Relaxed structures from a DFT study of COS adsorbed on fluorinated α-Al2O3(0001), with 15.3 bridging F per nm²

They can include metastable forms and reference structures, such as a clean host or a free molecule. Learned potentials proposed many of the starting structures, and made any amorphous part.

A slab (Al42CF42O43S), relaxed in r2SCAN+rVV10 with the first 28 atoms held:
129
Lattice="12.5758 0 0 -6.2879 10.891 0 0 0 23" pbc="T T F"
F 10.91 0.639 5
F 1.387 1.123 5.001
F 3.873 1.349 5.001
F 6.419 2.195 5.001
F 9.472 2.679 5
F -0.618 2.905 5
F 1.928 3.751 5
F 4.981 4.235 5
F 7.466 4.461 5
F -2.563 5.307 5
F 0.489 5.791 5
F 2.975 6.017 5
F 5.521 6.863 5
F -4.002 7.347 5
F -1.516 7.573 5
F 1.03 8.419 5.001
F 4.082 8.903 5
F 6.568 9.129 5
F -3.462 9.975 5
F -0.409 10.459 5
F 2.077 10.684 5
Al 5.391 1.038 5.824
Al 0.899 2.593 5.824
Al 8.984 4.149 5.824
Al 4.492 5.705 5.824
Al 0.001 7.261 5.824
Al -4.49 8.817 5.824
Al 3.594 10.373 5.824
Al 2.696 0.519 6.153
Al 10.78 2.075 6.152
Al 6.289 3.631 6.153
Al 1.797 5.186 6.152
Al -2.694 6.742 6.152
Al 5.391 8.298 6.152
Al 0.899 9.854 6.153
O 4.28 0.076 7.066
O 6.778 0.556 7.066
O 9.605 0.924 7.066
O -0.212 1.632 7.066
O 2.287 2.112 7.066
O 5.113 2.48 7.066
O 7.873 3.188 7.066
O 10.371 3.668 7.066
O 0.622 4.036 7.066
O 3.382 4.744 7.066
O 5.88 5.224 7.066
O 8.707 5.591 7.066
O -1.11 6.3 7.066
O 1.388 6.78 7.066
O 4.215 7.148 7.065
O 6.975 7.855 7.066
O -3.103 8.335 7.066
O -0.276 8.703 7.066
O 2.483 9.412 7.066
O 4.982 9.891 7.065
O -4.768 10.259 7.066
Al 0.001 0 7.88
Al 8.085 1.556 7.881
Al 3.594 3.112 7.883
Al -0.897 4.668 7.881
Al 7.187 6.223 7.881
Al 2.696 7.779 7.88
Al -1.796 9.335 7.881
Al 5.39 1.038 8.426
Al 0.9 2.593 8.425
Al 8.983 4.149 8.426
Al 4.493 5.705 8.425
Al 0.001 7.261 8.426
Al -4.491 8.816 8.425
Al 3.594 10.372 8.425
O 8.362 0.113 9.242
O 11.188 0.482 9.241
O 1.112 0.96 9.24
O 3.87 1.669 9.242
O 6.697 2.038 9.242
O 9.197 2.517 9.241
O -0.621 3.224 9.242
O 2.206 3.594 9.241
O 4.706 4.073 9.242
O 7.463 4.78 9.242
O -2.285 5.15 9.242
O 0.214 5.629 9.242
O 2.972 6.338 9.239
O 5.799 6.706 9.242
O 8.299 7.184 9.242
O -1.519 7.892 9.242
O 1.307 8.262 9.242
O 3.807 8.741 9.242
O 6.565 9.447 9.241
O -3.184 9.817 9.242
O -0.684 10.296 9.242
Al 2.695 0.518 10.161
Al 10.78 2.074 10.161
Al 6.288 3.63 10.164
Al 1.799 5.188 10.158
Al -2.694 6.742 10.163
Al 5.39 8.297 10.163
Al 0.899 9.854 10.163
Al 8.085 1.556 10.476
Al 3.593 3.113 10.481
Al -0.897 4.667 10.476
Al 7.187 6.223 10.476
Al 2.695 7.78 10.476
Al -1.796 9.336 10.477
Al -6.287 10.89 10.474
F 7.057 0.401 11.311
F 9.6 1.243 11.311
F -0.484 1.469 11.307
F 2.558 1.956 11.306
F 5.108 2.798 11.311
F 7.6 3.024 11.311
F -1.929 3.513 11.308
F 0.621 4.353 11.31
F 3.111 4.588 11.302
F 6.159 5.069 11.311
F 8.702 5.91 11.311
F -1.382 6.135 11.312
F 1.665 6.625 11.309
F 4.21 7.466 11.31
F 6.701 7.692 11.31
F -2.824 8.18 11.311
F -0.281 9.023 11.311
F 2.21 9.248 11.311
F 5.26 9.736 11.31
F -4.773 10.578 11.31
F -2.283 10.804 11.31
O 2.37 3.341 13.928
C 1.237 3.196 14.125
S -0.283 3.003 14.396

A slab (Al42CF42O43S), relaxed in r2SCAN+rVV10 with the first 28 atoms held:
129
Lattice="12.5758 0 0 -6.2879 10.891 0 0 0 23" pbc="T T F"
F 10.91 0.639 5
F 1.387 1.123 5.001
F 3.873 1.349 5.001
F 6.419 2.195 5.001
F 9.472 2.679 5
F -0.618 2.905 5
F 1.928 3.751 5
F 4.981 4.235 5
F 7.466 4.461 5
F -2.563 5.307 5
F 0.489 5.791 5
F 2.975 6.017 5
F 5.521 6.863 5
F -4.002 7.347 5
F -1.516 7.573 5
F 1.03 8.419 5.001
F 4.082 8.903 5
F 6.568 9.129 5
F -3.462 9.975 5
F -0.409 10.459 5
F 2.077 10.684 5
Al 5.391 1.038 5.824
Al 0.899 2.593 5.824
Al 8.984 4.149 5.824
Al 4.492 5.705 5.824
Al 0.001 7.261 5.824
Al -4.49 8.817 5.824
Al 3.594 10.373 5.824
Al 2.696 0.519 6.153
Al 10.78 2.075 6.152
Al 6.289 3.631 6.153
Al 1.797 5.186 6.152
Al -2.694 6.742 6.152
Al 5.391 8.298 6.152
Al 0.899 9.854 6.152
O 4.28 0.076 7.066
O 6.778 0.556 7.065
O 9.605 0.924 7.066
O -0.212 1.632 7.066
O 2.287 2.112 7.066
O 5.113 2.48 7.066
O 7.873 3.188 7.066
O 10.372 3.668 7.066
O 0.622 4.036 7.066
O 3.381 4.744 7.066
O 5.88 5.224 7.066
O 8.707 5.592 7.066
O -1.11 6.3 7.066
O 1.388 6.78 7.065
O 4.215 7.148 7.065
O 6.975 7.856 7.066
O -3.103 8.335 7.066
O -0.277 8.703 7.066
O 2.483 9.412 7.066
O 4.982 9.892 7.066
O -4.768 10.259 7.066
Al 0.001 0 7.881
Al 8.085 1.556 7.881
Al 3.594 3.112 7.883
Al -0.897 4.668 7.881
Al 7.187 6.224 7.881
Al 2.696 7.78 7.88
Al -1.796 9.335 7.881
Al 5.39 1.037 8.425
Al 0.9 2.593 8.426
Al 8.984 4.149 8.426
Al 4.492 5.705 8.425
Al 0 7.261 8.425
Al -4.491 8.817 8.426
Al 3.594 10.373 8.425
O 8.362 0.113 9.242
O 11.189 0.482 9.242
O 1.113 0.961 9.242
O 3.87 1.669 9.242
O 6.699 2.037 9.239
O 9.198 2.517 9.242
O -0.621 3.225 9.242
O 2.206 3.594 9.243
O 4.706 4.073 9.241
O 7.463 4.78 9.242
O -2.286 5.15 9.242
O 0.214 5.629 9.241
O 2.971 6.337 9.24
O 5.799 6.705 9.242
O 8.298 7.184 9.243
O -1.52 7.892 9.242
O 1.307 8.262 9.242
O 3.807 8.741 9.24
O 6.565 9.447 9.242
O -3.184 9.818 9.242
O -0.684 10.296 9.242
Al 2.696 0.519 10.164
Al 10.781 2.075 10.163
Al 6.29 3.628 10.158
Al 1.797 5.187 10.16
Al -2.695 6.742 10.163
Al 5.39 8.298 10.161
Al 0.899 9.855 10.163
Al 0.001 0 10.476
Al 8.086 1.556 10.476
Al 3.595 3.111 10.481
Al -0.897 4.668 10.476
Al 7.185 6.223 10.477
Al 2.694 7.781 10.474
Al -1.796 9.335 10.477
F 7.057 0.402 11.31
F 9.6 1.242 11.311
F -0.485 1.468 11.311
F 2.564 1.957 11.311
F 5.115 2.793 11.302
F 7.601 3.025 11.308
F -1.925 3.513 11.311
F 0.619 4.356 11.31
F 3.112 4.587 11.306
F 6.156 5.065 11.311
F 8.7 5.91 11.312
F -1.384 6.136 11.311
F 1.668 6.625 11.311
F 4.209 7.467 11.306
F 6.699 7.691 11.312
F -2.825 8.18 11.311
F -0.281 9.022 11.311
F 2.21 9.248 11.311
F 5.26 9.736 11.312
F -4.773 10.577 11.311
F -2.282 10.803 11.311
O 4.154 3.76 13.943
C 4.489 4.853 14.133
S 4.94 6.32 14.393

A slab (Al42CF42O43S), relaxed in r2SCAN+rVV10 with the first 28 atoms held:
129
Lattice="12.5758 0 0 -6.2879 10.891 0 0 0 23" pbc="T T F"
F 10.91 0.639 5
F 1.387 1.123 5.001
F 3.873 1.349 5.001
F 6.419 2.195 5.001
F 9.472 2.679 5
F -0.618 2.905 5
F 1.928 3.751 5
F 4.981 4.235 5
F 7.466 4.461 5
F -2.563 5.307 5
F 0.489 5.791 5
F 2.975 6.017 5
F 5.521 6.863 5
F -4.002 7.347 5
F -1.516 7.573 5
F 1.03 8.419 5.001
F 4.082 8.903 5
F 6.568 9.129 5
F -3.462 9.975 5
F -0.409 10.459 5
F 2.077 10.684 5
Al 5.391 1.038 5.824
Al 0.899 2.593 5.824
Al 8.984 4.149 5.824
Al 4.492 5.705 5.824
Al 0.001 7.261 5.824
Al -4.49 8.817 5.824
Al 3.594 10.373 5.824
Al 2.696 0.519 6.153
Al 10.78 2.074 6.152
Al 6.289 3.631 6.153
Al 1.797 5.186 6.152
Al -2.694 6.742 6.152
Al 5.39 8.298 6.152
Al 0.899 9.854 6.153
O 4.28 0.076 7.066
O 6.778 0.556 7.066
O 9.605 0.924 7.066
O -0.211 1.632 7.065
O 2.287 2.112 7.066
O 5.113 2.48 7.066
O 7.873 3.188 7.066
O 10.372 3.668 7.065
O 0.622 4.036 7.065
O 3.381 4.744 7.066
O 5.88 5.224 7.066
O 8.707 5.592 7.065
O -1.109 6.3 7.066
O 1.389 6.779 7.066
O 4.215 7.147 7.066
O 6.975 7.856 7.066
O -3.103 8.336 7.066
O -0.276 8.703 7.066
O 2.483 9.411 7.066
O 4.982 9.891 7.065
O -4.767 10.259 7.066
Al 0.001 0 7.88
Al 8.085 1.556 7.883
Al 3.594 3.112 7.881
Al -0.897 4.668 7.88
Al 7.187 6.224 7.881
Al 2.696 7.779 7.881
Al -1.796 9.335 7.881
Al 5.391 1.037 8.426
Al 0.9 2.593 8.425
Al 8.983 4.149 8.425
Al 4.492 5.705 8.426
Al 0.001 7.261 8.425
Al -4.49 8.817 8.426
Al 3.593 10.372 8.425
O 8.362 0.112 9.242
O 11.19 0.482 9.239
O 1.113 0.961 9.242
O 3.87 1.668 9.242
O 6.697 2.038 9.242
O 9.197 2.516 9.239
O -0.621 3.224 9.24
O 2.206 3.594 9.242
O 4.706 4.073 9.242
O 7.463 4.781 9.241
O -2.285 5.151 9.24
O 0.215 5.628 9.241
O 2.972 6.336 9.242
O 5.799 6.706 9.242
O 8.299 7.184 9.242
O -1.519 7.892 9.241
O 1.308 8.261 9.242
O 3.808 8.74 9.242
O 6.566 9.448 9.242
O -3.184 9.818 9.242
O -0.684 10.296 9.242
Al 2.696 0.519 10.163
Al 10.78 2.072 10.156
Al 6.289 3.63 10.163
Al 1.798 5.186 10.162
Al -2.694 6.742 10.162
Al 5.391 8.298 10.163
Al 0.899 9.854 10.163
Al 0.001 0.001 10.476
Al 8.086 1.557 10.481
Al 3.594 3.112 10.476
Al -0.896 4.668 10.475
Al 7.187 6.223 10.476
Al 2.696 7.779 10.476
Al -1.796 9.335 10.476
F 7.056 0.401 11.311
F 9.604 1.238 11.304
F -0.486 1.471 11.309
F 2.565 1.957 11.311
F 5.109 2.798 11.31
F 7.6 3.028 11.306
F -1.934 3.512 11.3
F 0.617 4.353 11.31
F 3.108 4.58 11.311
F 6.158 5.069 11.31
F 8.703 5.908 11.312
F -1.382 6.138 11.307
F 1.667 6.624 11.311
F 4.21 7.466 11.311
F 6.702 7.692 11.311
F -2.825 8.18 11.31
F -0.281 9.021 11.311
F 2.21 9.247 11.311
F 5.26 9.737 11.31
F -4.773 10.579 11.311
F -2.282 10.803 11.311
O 9.186 2.876 13.923
C 10.077 3.577 14.158
S -1.3 4.519 14.476

A slab (Al42CF42O43S), relaxed in r2SCAN+rVV10 with the first 28 atoms held:
129
Lattice="12.5758 0 0 -6.2879 10.891 0 0 0 23" pbc="T T F"
F 10.91 0.639 5
F 1.387 1.123 5.001
F 3.873 1.349 5.001
F 6.419 2.195 5.001
F 9.472 2.679 5
F -0.618 2.905 5
F 1.928 3.751 5
F 4.981 4.235 5
F 7.466 4.461 5
F -2.563 5.307 5
F 0.489 5.791 5
F 2.975 6.017 5
F 5.521 6.863 5
F -4.002 7.347 5
F -1.516 7.573 5
F 1.03 8.419 5.001
F 4.082 8.903 5
F 6.568 9.129 5
F -3.462 9.975 5
F -0.409 10.459 5
F 2.077 10.684 5
Al 5.391 1.038 5.824
Al 0.899 2.593 5.824
Al 8.984 4.149 5.824
Al 4.492 5.705 5.824
Al 0.001 7.261 5.824
Al -4.49 8.817 5.824
Al 3.594 10.373 5.824
Al 2.696 0.519 6.153
Al 10.78 2.075 6.152
Al 6.289 3.631 6.153
Al 1.797 5.186 6.152
Al -2.694 6.742 6.152
Al 5.391 8.298 6.152
Al 0.899 9.854 6.152
O 4.28 0.076 7.066
O 6.778 0.556 7.066
O 9.605 0.924 7.066
O -0.211 1.632 7.066
O 2.287 2.112 7.066
O 5.113 2.48 7.066
O 7.873 3.188 7.066
O 10.371 3.668 7.066
O 0.622 4.036 7.066
O 3.381 4.744 7.066
O 5.88 5.224 7.066
O 8.707 5.591 7.066
O -1.11 6.3 7.066
O 1.388 6.779 7.066
O 4.215 7.147 7.066
O 6.975 7.856 7.065
O -3.103 8.335 7.066
O -0.276 8.703 7.066
O 2.483 9.412 7.066
O 4.982 9.891 7.066
O -4.767 10.259 7.066
Al 0.001 0 7.881
Al 8.085 1.556 7.881
Al 3.594 3.112 7.881
Al -0.897 4.668 7.881
Al 7.187 6.224 7.881
Al 2.696 7.779 7.882
Al -1.796 9.335 7.881
Al 5.39 1.038 8.425
Al 0.9 2.593 8.425
Al 8.983 4.149 8.425
Al 4.492 5.706 8.426
Al 0.001 7.26 8.425
Al -4.491 8.817 8.425
Al 3.594 10.372 8.425
O 8.361 0.113 9.241
O 11.189 0.483 9.24
O 1.113 0.962 9.242
O 3.87 1.669 9.242
O 6.697 2.039 9.241
O 9.197 2.517 9.242
O -0.621 3.224 9.241
O 2.206 3.595 9.242
O 4.705 4.073 9.242
O 7.463 4.781 9.241
O -2.286 5.15 9.242
O 0.214 5.629 9.242
O 2.972 6.337 9.242
O 5.799 6.706 9.242
O 8.299 7.184 9.241
O -1.52 7.892 9.241
O 1.307 8.262 9.242
O 3.807 8.741 9.242
O 6.566 9.448 9.24
O -3.184 9.818 9.242
O -0.685 10.296 9.24
Al 2.696 0.519 10.163
Al 10.781 2.074 10.159
Al 6.288 3.631 10.161
Al 1.797 5.187 10.163
Al -2.694 6.742 10.162
Al 5.391 8.299 10.164
Al 0.898 9.853 10.159
Al 0.001 -0.001 10.477
Al 8.083 1.557 10.476
Al 3.594 3.112 10.476
Al -0.898 4.667 10.476
Al 7.187 6.224 10.476
Al 2.696 7.781 10.478
Al -1.796 9.335 10.476
F 7.051 0.4 11.304
F 9.601 1.237 11.306
F -0.487 1.468 11.311
F 2.566 1.957 11.311
F 5.109 2.799 11.311
F 7.6 3.026 11.309
F -1.927 3.511 11.31
F 0.617 4.354 11.311
F 3.108 4.58 11.311
F 6.158 5.069 11.31
F 8.701 5.909 11.31
F -1.384 6.135 11.311
F 1.666 6.625 11.311
F 4.21 7.465 11.31
F 6.702 7.692 11.31
F -2.825 8.18 11.31
F -0.282 9.021 11.309
F 2.207 9.251 11.311
F 5.26 9.736 11.306
F -4.772 10.578 11.31
F -2.281 10.804 11.31
O 3.712 10.263 13.868
C 9.211 0.182 14.114
S 8.149 1.273 14.447
